Relaxed structures from a DFT study of benzene adsorbed on bare α-MoO3(010)

They can include metastable forms and reference structures, such as a clean host or a free molecule. Learned potentials proposed many of the starting structures, and made any amorphous part.

A slab (C6H6Mo18O54), relaxed in r2SCAN+rVV10 with the first 27 atoms held:
84
Lattice="11.0355 0 0 0 11.7096 0 0 0 27" pbc="T T F"
O 2.753 3.767 5
O 6.432 3.767 5
O 10.111 3.767 5
O 2.753 7.671 5
O 6.432 7.671 5
O 10.111 7.671 5
O 2.753 11.574 5
O 6.432 11.574 5
O 10.111 11.574 5
Mo 2.754 3.602 6.657
Mo 6.432 3.602 6.657
Mo 10.111 3.602 6.657
Mo 2.754 7.505 6.657
Mo 6.432 7.505 6.657
Mo 10.111 7.505 6.657
Mo 2.754 11.409 6.657
Mo 6.432 11.409 6.657
Mo 10.111 11.409 6.657
O 2.754 1.868 6.876
O 6.432 1.868 6.876
O 10.111 1.868 6.876
O 2.754 5.771 6.876
O 6.432 5.771 6.876
O 10.111 5.771 6.876
O 2.754 9.674 6.876
O 6.432 9.674 6.876
O 10.111 9.674 6.876
O 0.915 3.901 7.19
O 4.593 3.9 7.195
O 8.271 3.9 7.194
O 0.915 7.804 7.197
O 4.593 7.802 7.195
O 8.271 7.802 7.195
O 0.915 11.704 7.19
O 4.594 11.707 7.193
O 8.271 11.707 7.193
O 2.757 3.897 9.03
O 6.432 3.898 9.031
O 10.108 3.897 9.03
O 2.755 7.799 9.027
O 6.432 7.8 9.037
O 10.111 7.8 9.028
O 2.758 11.704 9.026
O 6.432 11.703 9.029
O 10.107 11.704 9.026
O 0.915 2.038 9.319
O 4.595 2.026 9.346
O 8.27 2.026 9.346
O 0.915 5.922 9.328
O 4.594 5.93 9.348
O 8.271 5.93 9.346
O 4.593 9.831 9.342
O 8.271 9.831 9.342
O 0.915 9.829 9.368
Mo 0.915 0.302 9.557
Mo 4.593 0.291 9.567
Mo 8.272 0.291 9.567
Mo 0.915 4.189 9.565
Mo 4.593 4.194 9.568
Mo 8.271 4.194 9.567
Mo 0.915 8.092 9.564
Mo 4.592 8.098 9.568
Mo 8.273 8.097 9.567
O 4.602 0.125 11.226
O 8.266 0.124 11.226
O 0.916 0.161 11.212
O 0.915 4.036 11.225
O 4.592 4.029 11.226
O 8.272 4.03 11.226
O 0.918 7.891 11.219
O 4.581 7.939 11.228
O 8.282 7.938 11.227
H 2.242 9.115 13.367
H 10.805 9.073 13.406
C 0.298 9.993 13.624
C 1.689 10.017 13.602
H 9.54 11.132 13.944
C 10.623 11.15 13.929
C 2.369 11.197 13.887
H 3.452 11.215 13.869
C 0.268 0.62 14.214
C 1.658 0.643 14.193
H 10.75 1.521 14.449
H 2.188 1.562 14.413

A slab (C6H6Mo18O54), relaxed in r2SCAN+rVV10 with the first 27 atoms held:
84
Lattice="11.0355 0 0 0 11.7096 0 0 0 27" pbc="T T F"
O 2.753 3.767 5
O 6.432 3.767 5
O 10.111 3.767 5
O 2.753 7.671 5
O 6.432 7.671 5
O 10.111 7.671 5
O 2.753 11.574 5
O 6.432 11.574 5
O 10.111 11.574 5
Mo 2.754 3.602 6.657
Mo 6.432 3.602 6.657
Mo 10.111 3.602 6.657
Mo 2.754 7.505 6.657
Mo 6.432 7.505 6.657
Mo 10.111 7.505 6.657
Mo 2.754 11.409 6.657
Mo 6.432 11.409 6.657
Mo 10.111 11.409 6.657
O 2.754 1.868 6.876
O 6.432 1.868 6.876
O 10.111 1.868 6.876
O 2.754 5.771 6.876
O 6.432 5.771 6.876
O 10.111 5.771 6.876
O 2.754 9.674 6.876
O 6.432 9.674 6.876
O 10.111 9.674 6.876
O 0.915 3.897 7.191
O 4.594 3.9 7.194
O 8.271 3.9 7.193
O 0.915 7.803 7.19
O 4.593 7.803 7.195
O 8.271 7.803 7.195
O 0.915 11.708 7.197
O 4.593 11.706 7.195
O 8.271 11.706 7.195
O 2.758 3.897 9.029
O 6.434 3.896 9.027
O 10.108 3.896 9.028
O 2.757 7.8 9.03
O 6.432 7.801 9.031
O 10.108 7.799 9.03
O 2.755 11.702 9.028
O 6.432 11.703 9.038
O 10.11 11.702 9.026
O 4.594 2.025 9.343
O 8.271 2.024 9.342
O 0.915 5.939 9.323
O 4.595 5.929 9.343
O 8.27 5.929 9.347
O 0.915 9.824 9.324
O 4.594 9.833 9.348
O 8.271 9.832 9.345
O 0.915 2.022 9.371
Mo 0.914 0.284 9.563
Mo 4.591 0.291 9.569
Mo 8.273 0.29 9.567
Mo 0.916 4.203 9.56
Mo 4.595 4.194 9.566
Mo 8.273 4.193 9.567
Mo 0.915 8.091 9.564
Mo 4.593 8.097 9.567
Mo 8.272 8.097 9.567
O 0.911 0.077 11.217
O 4.58 0.133 11.229
O 8.283 0.131 11.227
O 4.612 4.031 11.225
O 8.269 4.026 11.226
O 0.917 4.061 11.216
O 0.915 7.941 11.224
O 4.592 7.931 11.226
O 8.272 7.933 11.226
H 2.31 1.204 13.286
H 10.878 1.241 13.453
C 1.799 2.121 13.558
C 0.412 2.141 13.653
H 3.612 3.258 13.745
C 2.531 3.274 13.819
C 10.792 3.315 14.01
H 9.711 3.331 14.083
C 1.875 4.449 14.175
C 0.489 4.469 14.271
H 2.446 5.348 14.377
H 11.014 5.384 14.547

A slab (C6H6Mo18O54), relaxed in r2SCAN+rVV10 with the first 27 atoms held:
84
Lattice="11.0355 0 0 0 11.7096 0 0 0 27" pbc="T T F"
O 2.753 3.767 5
O 6.432 3.767 5
O 10.111 3.767 5
O 2.753 7.671 5
O 6.432 7.671 5
O 10.111 7.671 5
O 2.753 11.574 5
O 6.432 11.574 5
O 10.111 11.574 5
Mo 2.754 3.602 6.657
Mo 6.432 3.602 6.657
Mo 10.111 3.602 6.657
Mo 2.754 7.505 6.657
Mo 6.432 7.505 6.657
Mo 10.111 7.505 6.657
Mo 2.754 11.409 6.657
Mo 6.432 11.409 6.657
Mo 10.111 11.409 6.657
O 2.754 1.868 6.876
O 6.432 1.868 6.876
O 10.111 1.868 6.876
O 2.754 5.771 6.876
O 6.432 5.771 6.876
O 10.111 5.771 6.876
O 2.754 9.674 6.876
O 6.432 9.674 6.876
O 10.111 9.674 6.876
O 0.915 3.901 7.19
O 4.593 3.9 7.195
O 8.271 3.9 7.195
O 0.915 7.804 7.197
O 4.593 7.802 7.196
O 8.271 7.802 7.195
O 0.915 11.704 7.19
O 4.594 11.707 7.194
O 8.271 11.707 7.193
O 2.757 3.897 9.03
O 6.432 3.898 9.032
O 10.108 3.897 9.03
O 2.754 7.799 9.028
O 6.432 7.8 9.038
O 10.11 7.799 9.027
O 2.758 11.704 9.027
O 6.433 11.703 9.029
O 10.107 11.704 9.025
O 0.914 2.039 9.318
O 4.595 2.026 9.346
O 8.27 2.026 9.346
O 0.915 5.922 9.328
O 4.594 5.93 9.348
O 8.271 5.93 9.347
O 4.593 9.832 9.342
O 8.271 9.831 9.342
O 0.915 9.829 9.368
Mo 0.914 0.302 9.556
Mo 4.593 0.291 9.567
Mo 8.272 0.291 9.567
Mo 0.915 4.189 9.565
Mo 4.593 4.194 9.568
Mo 8.272 4.194 9.567
Mo 0.914 8.092 9.564
Mo 4.591 8.098 9.568
Mo 8.273 8.097 9.568
O 4.603 0.125 11.226
O 8.266 0.124 11.226
O 0.912 0.162 11.211
O 0.915 4.035 11.225
O 4.592 4.029 11.226
O 8.273 4.03 11.226
O 0.912 7.891 11.22
O 4.581 7.94 11.228
O 8.283 7.939 11.228
H 2.159 9.096 13.365
H 10.722 9.109 13.395
C 0.235 10.018 13.613
C 1.626 10.01 13.596
C 2.331 11.175 13.879
H 3.414 11.17 13.863
H 9.502 11.197 13.926
C 10.585 11.191 13.914
C 0.256 0.646 14.198
C 1.645 0.638 14.181
H 2.195 1.546 14.4
H 10.757 1.559 14.43

A slab (C6H6Mo18O54), relaxed in r2SCAN+rVV10 with the first 27 atoms held:
84
Lattice="11.0355 0 0 0 11.7096 0 0 0 27" pbc="T T F"
O 2.753 3.767 5
O 6.432 3.767 5
O 10.111 3.767 5
O 2.753 7.671 5
O 6.432 7.671 5
O 10.111 7.671 5
O 2.753 11.574 5
O 6.432 11.574 5
O 10.111 11.574 5
Mo 2.754 3.602 6.657
Mo 6.432 3.602 6.657
Mo 10.111 3.602 6.657
Mo 2.754 7.505 6.657
Mo 6.432 7.505 6.657
Mo 10.111 7.505 6.657
Mo 2.754 11.409 6.657
Mo 6.432 11.409 6.657
Mo 10.111 11.409 6.657
O 2.754 1.868 6.876
O 6.432 1.868 6.876
O 10.111 1.868 6.876
O 2.754 5.771 6.876
O 6.432 5.771 6.876
O 10.111 5.771 6.876
O 2.754 9.674 6.876
O 6.432 9.674 6.876
O 10.111 9.674 6.876
O 0.915 3.901 7.191
O 4.593 3.9 7.195
O 8.271 3.899 7.196
O 0.915 7.802 7.195
O 4.593 7.802 7.195
O 8.271 7.802 7.195
O 0.914 11.706 7.19
O 4.594 11.708 7.19
O 8.271 11.707 7.193
O 2.756 3.899 9.033
O 6.433 3.897 9.033
O 10.109 3.898 9.033
O 2.755 7.798 9.03
O 6.433 7.799 9.034
O 10.11 7.798 9.029
O 2.761 11.704 9.014
O 6.431 11.703 9.027
O 10.106 11.704 9.027
O 0.915 2.038 9.331
O 4.595 2.027 9.345
O 0.914 5.924 9.338
O 4.595 5.929 9.347
O 8.271 5.928 9.348
O 0.915 9.828 9.341
O 4.594 9.831 9.34
O 8.271 9.831 9.339
O 8.27 2.025 9.351
Mo 0.918 0.298 9.547
Mo 4.592 0.291 9.565
Mo 8.271 0.289 9.567
Mo 0.915 4.19 9.57
Mo 4.593 4.193 9.568
Mo 8.272 4.193 9.569
Mo 0.915 8.096 9.563
Mo 4.593 8.097 9.567
Mo 8.273 8.097 9.566
O 0.938 0.13 11.2
O 4.589 0.124 11.223
O 8.255 0.117 11.225
O 0.914 4.036 11.23
O 4.592 4.029 11.227
O 8.274 4.029 11.228
O 0.912 7.924 11.222
O 4.588 7.938 11.227
O 8.278 7.94 11.227
H 9.664 10.161 13.522
H 9.436 0.906 13.707
H 0.859 9.106 13.723
C 10.542 10.774 13.69
C 10.414 0.446 13.795
C 0.759 10.181 13.804
C 0.503 1.235 14.011
C 1.885 10.971 14.014
C 1.757 0.643 14.117
H 0.403 2.311 14.09
H 2.862 10.51 14.097
H 2.635 1.257 14.279
